Relaxed surfaces of Tb4Ti3O12 (P-1)

Miller indices refer to the conventional cell with roughly a = 5.4 Å, b = 9.0 Å, c = 9.4 Å, alpha = 80.1°, beta = 89.7°, gamma = 73.7°. A slab's termination, or an adsorbate's site, needn't be the most stable one. Unless it was free, the lattice is the bulk crystal's, which may come from another functional.

A (010) slab (48 O, 16 Tb and 12 Ti atoms), relaxed in r2SCAN:
76
Lattice="5.3621 0 0 -0.0498 9.3869 0 0 0 31.3059" pbc="T T F"
O 1.536 1.021 7.619
Tb -0.011 2.663 7.846
O 0.429 7.563 7.927
O 3.244 3.129 8.227
O 0.683 4.723 8.223
O 3.453 6.003 8.244
Tb 2.509 7.986 8.301
O 4.135 0.59 8.499
Ti 2.62 1.54 8.944
Ti 5.157 6.205 8.891
O 0.941 2.523 9.829
Tb 2.43 4.573 9.766
O 1.996 9.295 10.099
O 1.488 6.616 10.207
O 4.089 7.538 10.279
Tb 5.188 0.15 10.482
O 4.627 4.845 10.59
O 3.685 2.181 10.723
Ti 5.165 3.217 11.372
Ti 2.508 7.811 11.359
O 1.46 4.174 12.035
O 0.42 1.497 12.287
O 0.841 8.21 12.28
O 3.616 9.138 12.348
Tb 5.187 6.215 12.505
O 2.948 6.465 12.632
Tb 2.616 1.731 12.729
O 4.134 3.643 12.926
Ti 5.247 0.048 13.67
Ti 2.487 4.709 13.697
O 1.586 0.275 14.428
O 1.14 5.767 14.418
O 4.75 7.795 14.436
O 4.153 1.333 14.497
O 1.925 3.091 14.509
O 3.878 5.317 14.773
Tb 2.503 7.641 14.829
Tb 5.085 3.363 15.074
Tb 2.49 1.4 16.232
Tb 5.022 6.508 16.477
O 3.647 8.832 16.533
O 0.287 1.671 16.797
O 3.421 3.429 16.809
O 0.627 4.487 16.878
O 2.775 6.354 16.87
O 1.023 8.382 16.888
Ti 5.087 0.053 17.609
Ti 2.328 4.715 17.636
O 3.441 1.119 18.38
Tb 4.959 3.031 18.577
O 4.577 7.684 18.674
Tb 2.338 7.934 18.801
O 1.793 3.265 19.019
O 3.909 5.011 18.958
O 1.322 5.939 19.026
O 0.752 0.588 19.271
Ti 2.41 1.545 19.934
Ti 5.017 6.338 19.947
O 3.89 2.581 20.583
O 2.898 9.304 20.716
Tb 2.387 4.612 20.824
O 3.436 6.611 21.027
O 0.675 7.533 21.099
O 0.167 4.854 21.207
Tb 5.145 0.189 21.54
O 1.272 2.24 21.477
Ti 4.955 3.222 22.362
Ti 2.368 7.944 22.415
O 3.44 4.172 22.807
Tb 5.016 6.163 23.005
O 1.53 0.039 23.083
O 4.331 1.633 23.079
O 4.072 8.146 23.062
O 1.734 6.586 23.379
Tb 2.224 2.099 23.46
O 0.677 3.741 23.687

A (01-1) slab (48 O, 16 Tb and 12 Ti atoms), relaxed in r2SCAN with the first 31 atoms held:
76
Lattice="5.3621 0 0 -2.5913 13.8728 0 0 0 26.7866" pbc="T T F"
O 0.926 7.806 11.358
O -0.343 11.953 11.475
O 3.22 1.872 11.606
Tb 2.763 11.613 11.72
Tb -0.114 5.662 11.806
Ti 0.097 13.72 11.846
Ti 2.656 3.697 11.996
Ti 2.624 7.547 12.145
Tb 0.064 1.733 12.186
Tb -0.042 9.654 12.272
O 2.092 5.523 12.386
O 3.064 9.314 12.517
O 1.795 13.461 12.634
O 4.202 4.042 13.199
O 1.613 0.362 13.314
O -1.145 6.988 13.314
O 1.528 3.139 13.472
O 1.297 10.922 13.724
O -1.458 11.517 13.773
O 1.602 7.645 13.921
O 4.743 1.704 14.431
O -0.488 9.296 14.745
Ti -0.047 3.48 14.831
Tb 2.645 5.433 14.772
Tb 2.713 13.218 14.756
Ti -0.05 7.395 14.887
Ti -0.052 11.31 14.943
Tb 2.549 1.572 15.018
O 0.388 5.493 15.03
Tb 2.618 9.356 15.002
O 0.52 13.086 15.343
O 4.327 4.653 7.798
O -0.781 9.971 7.939
O 1.651 0.185 8.181
O 1.734 3.73 8.305
O 2.358 8.186 8.504
Ti 3.03 9.876 8.946
O 4.888 1.936 8.951
Ti 0.064 3.989 8.969
Tb 2.778 5.704 8.985
Ti 0.144 0.133 9.139
Tb -0.045 11.83 9.171
O 3.057 11.98 9.195
Tb 2.668 1.965 9.335
Tb 0.269 8.212 9.291
O 0.594 5.857 9.535
O 1.09 13.633 9.983
O 1.374 10.239 10.093
O 3.779 4.234 10.445
O -1.223 9.764 10.351
O 1.09 0.401 10.7
O 3.664 7.031 10.694
O 1.109 3.372 10.89
O 3.698 6.973 15.937
O 1.378 3.269 16.005
O 3.932 3.932 15.984
O -1.664 11.735 16.228
O 0.889 0.594 16.391
O 0.933 7.653 16.543
O 0.993 10.724 16.63
O 3.46 1.349 17.193
Tb -0.175 5.429 17.345
O 3.117 9.28 17.27
Tb -0.102 13.145 17.649
Ti 2.81 11.196 17.706
O 2.038 5.401 17.813
Ti -0.069 1.121 17.891
Ti 2.539 7.328 17.891
Tb 2.274 3.085 18.008
Tb -0.098 9.092 18.032
O 2.083 12.945 18.15
O -0.012 3.038 18.269
O -1.111 7.07 18.532
O -1.056 11.188 18.704
O 1.441 0.927 18.887
O 1.566 8.107 19.112

A (-121) slab (96 O, 32 Tb and 24 Ti atoms), relaxed in r2SCAN with the first 62 atoms held:
152
Lattice="10.8352 0 0 2.8739 13.7111 0 0 0 26.8887" pbc="T T F"
O 12.021 9.566 11.345
O 5.523 1.902 11.422
O 10.247 5.584 11.425
O 0.57 1.862 11.777
Ti 10.851 3.839 11.819
O 5.235 5.716 11.81
Tb 8.089 1.891 11.919
Ti 5.454 3.892 11.922
Tb 8.014 5.713 11.858
Ti 0 0 11.997
Ti 5.418 0 11.997
Tb 2.795 2.166 12.01
Tb 2.955 5.933 11.987
Tb 10.754 7.778 12.007
Tb 10.914 11.545 11.984
Tb 5.695 7.998 12.136
Ti 8.255 9.819 12.071
Tb 5.62 11.82 12.075
O 8.474 7.995 12.183
Ti 2.858 9.873 12.174
O 13.139 11.849 12.216
O 1.688 4.145 12.649
O 3.462 8.127 12.568
O 8.187 11.81 12.571
O 3.682 0.236 12.854
O 7.043 3.84 12.886
O 9.395 0.546 13.203
O 9.667 3.403 13.184
O 10 9.72 13.25
O 4.315 3.347 13.353
O 4.382 10.472 13.408
O 12.073 6.731 13.536
O 4.044 13.317 13.48
O 6.387 0.358 13.638
O 6.72 6.675 13.705
O 6.993 9.533 13.686
O 9.344 6.238 14.002
O 12.706 9.842 14.035
O 3.864 5.933 14.24
O 2.09 1.952 14.32
O 11.075 11.98 14.318
Ti 2.694 0.206 14.715
O 7.913 2.083 14.706
O 6.122 11.94 14.672
Ti 8.132 0.259 14.817
Tb 10.692 2.08 14.753
Tb 2.806 11.969 14.814
Tb 5.633 2.301 14.882
Tb 2.597 4.145 14.902
Tb 2.757 7.912 14.879
Ti 5.552 10.078 14.892
Ti 10.97 10.078 14.892
Tb 8.347 12.244 14.905
Tb 8.373 4.366 15.031
Ti 10.933 6.187 14.966
Tb 8.298 8.188 14.97
O 11.152 4.362 15.078
Ti 5.536 6.24 15.069
O 4.982 8.216 15.111
O 4.366 0.512 15.544
O 6.14 4.494 15.463
O 10.865 8.177 15.466
O 6.904 13.707 7.852
O 9.383 0.288 7.974
O 6.327 7.264 7.963
O 11.891 7.416 8.017
O 9.764 3.39 8.089
O 3.955 13.623 8.252
O 4.635 3.396 8.403
O 7.706 9.369 8.541
O 9.433 13.082 8.451
O 3.127 5.575 8.618
O 2.777 9.354 8.677
O 8.482 5.592 8.806
Ti 7.934 7.53 8.915
O 5.588 11.516 8.902
Ti 2.615 7.397 8.991
Ti 5.589 13.49 8.983
Tb 5.365 1.339 9.06
Tb 10.872 1.716 9.146
Ti 8.32 3.589 9.108
Tb 10.754 5.749 9.081
Tb 5.417 9.287 9.082
Tb 7.99 11.546 9.087
Ti 11.098 13.509 9.134
O 7.555 1.865 9.24
Ti 3.016 3.69 9.187
Tb 5.434 5.696 9.203
Tb 11.274 9.431 9.188
Tb 3.085 11.787 9.328
O 11.685 11.641 9.487
O 2.746 1.766 9.587
O 9.801 7.77 9.659
O 1.095 3.892 9.797
O 4.331 7.518 9.989
O 6.747 4.236 10.329
O 6.951 7.143 10.413
O 7.225 13.21 10.425
O 9.655 0.374 10.532
O 1.594 6.991 10.497
O 9.327 3.258 10.623
O 9.376 10.401 10.633
O 3.697 3.991 10.842
O 4.029 10.319 10.836
O 4.304 13.12 10.801
O 6.633 9.905 11.086
O 10.004 13.487 11.155
O 9.257 10.302 15.734
O 9.754 0.174 15.802
O 1.855 6.087 16.047
O 4.122 10.669 16.088
O 4.397 13.47 16.052
O 7.06 6.82 16.266
O 9.885 13.389 16.256
O 3.958 3.087 16.392
O 6.732 9.704 16.356
O 9.437 2.935 16.476
O 12.036 10.579 16.464
O 9.64 5.842 16.56
O 1.221 2.56 16.9
O 4.457 6.187 17.092
O 6.586 2.308 17.229
O 2.806 8.313 17.301
O 7.576 12.149 17.402
O 8.832 8.213 17.649
Tb 5.341 12.002 17.561
Tb 5.113 0.648 17.7
Tb 10.954 4.382 17.686
Ti 2.536 6.388 17.702
Tb 5.515 8.362 17.743
Tb 10.97 0.792 17.807
Tb 5.633 4.33 17.808
Ti 8.067 6.489 17.781
Tb 11.022 8.739 17.829
Ti 8.163 10.281 17.755
Tb 11.271 12.243 17.802
Ti 2.938 2.681 17.898
Ti 2.837 10.299 17.906
Ti 8.454 2.548 17.974
O 2.838 12.273 17.987
O 7.905 4.486 18.083
O 2.775 0.724 18.212
O 8.681 0.709 18.348
O 2.425 4.503 18.271
O 9.828 10.707 18.437
O 11.752 6.683 18.486
O 4.471 10.166 18.637
O 6.624 6.689 18.8
O 4.496 2.663 18.872
O 10.06 2.814 18.925
O 7.005 9.791 18.915
O 12.357 10.082 19.037

A (011) slab (48 O, 16 Tb and 12 Ti atoms), relaxed in r2SCAN with the first 28 atoms held:
76
Lattice="5.3621 0 0 2.4918 11.6005 0 0 0 29.1433" pbc="T T F"
O 3.988 8.904 12.102
O 3.431 11.448 12.146
Ti 5.28 1.625 12.19
O 1.615 2.389 12.51
Tb 2.534 4.485 12.921
O 5.702 5.06 13.099
Tb 5.019 7.296 13.305
O 1.863 7.863 13.489
O 5.521 10.496 13.728
Tb 2.415 10.235 13.767
O 4.839 1.115 13.922
Tb 2.584 1.332 14.28
O 3.725 3.371 14.539
O 3.555 5.903 14.605
Ti 5.13 4.521 14.838
O 3.973 8.557 15.03
O 1.117 3.275 15.128
Ti 2.427 7.33 15.278
O 3.737 11.385 15.429
O 6.243 6.103 15.526
Ti 5.086 10.139 15.719
O 6.661 8.758 15.952
O 6.491 11.289 16.018
Tb 5.14 1.728 16.277
O 2.885 1.945 16.635
O 4.695 4.164 16.829
Tb 2.438 4.426 16.79
O 2.991 6.797 17.068
O 5.355 9.364 7.545
O 0.902 0.175 7.883
Ti 4.998 10.989 8.15
O 1.584 3.01 8.18
Ti 5.476 1.996 8.474
O 3.827 0.596 8.638
O 6.247 5.896 8.606
Ti 2.259 4.849 8.784
O 4.259 3.27 8.972
O 3.685 5.952 8.97
Tb 4.916 7.843 9.08
O 2.756 8.474 9.719
O 4.712 10.377 9.891
Tb 2.399 10.813 10.045
O 0.549 1.489 10.181
Tb 2.748 2.112 10.286
O 1.937 4.309 10.529
Tb 5.05 4.95 10.572
O 5.985 7.079 11.048
Ti 2.328 7.787 11.363
O 3.726 0.478 11.493
O 6.765 9.572 11.637
O 4.23 3.125 11.74
O 3.434 6.285 11.794
Ti 5.091 10.411 11.881
Tb 5.193 7.393 17.232
O 4.511 9.603 17.441
Tb 2.317 10.156 17.722
O 0.748 0.712 18.038
Ti 2.505 1.386 18.401
O 1.383 3.247 18.407
O 6.115 5.802 18.592
Ti 5.055 4.16 18.742
O 6.722 8.34 18.813
O 3.383 5.054 18.899
O 6.006 11.51 18.865
O 4.033 2.528 19.019
Ti 2.482 6.869 19.106
O 4.129 7.653 19.346
Tb 4.972 9.685 19.957
O 2.934 10.457 19.955
Tb 5.27 0.9 20.104
O 1.955 1.613 20.41
Tb 2.275 3.831 20.38
O 5.422 4.177 20.675
O 2.192 6.209 20.842
Tb 5.31 6.594 20.92
O 5.373 8.501 21.652
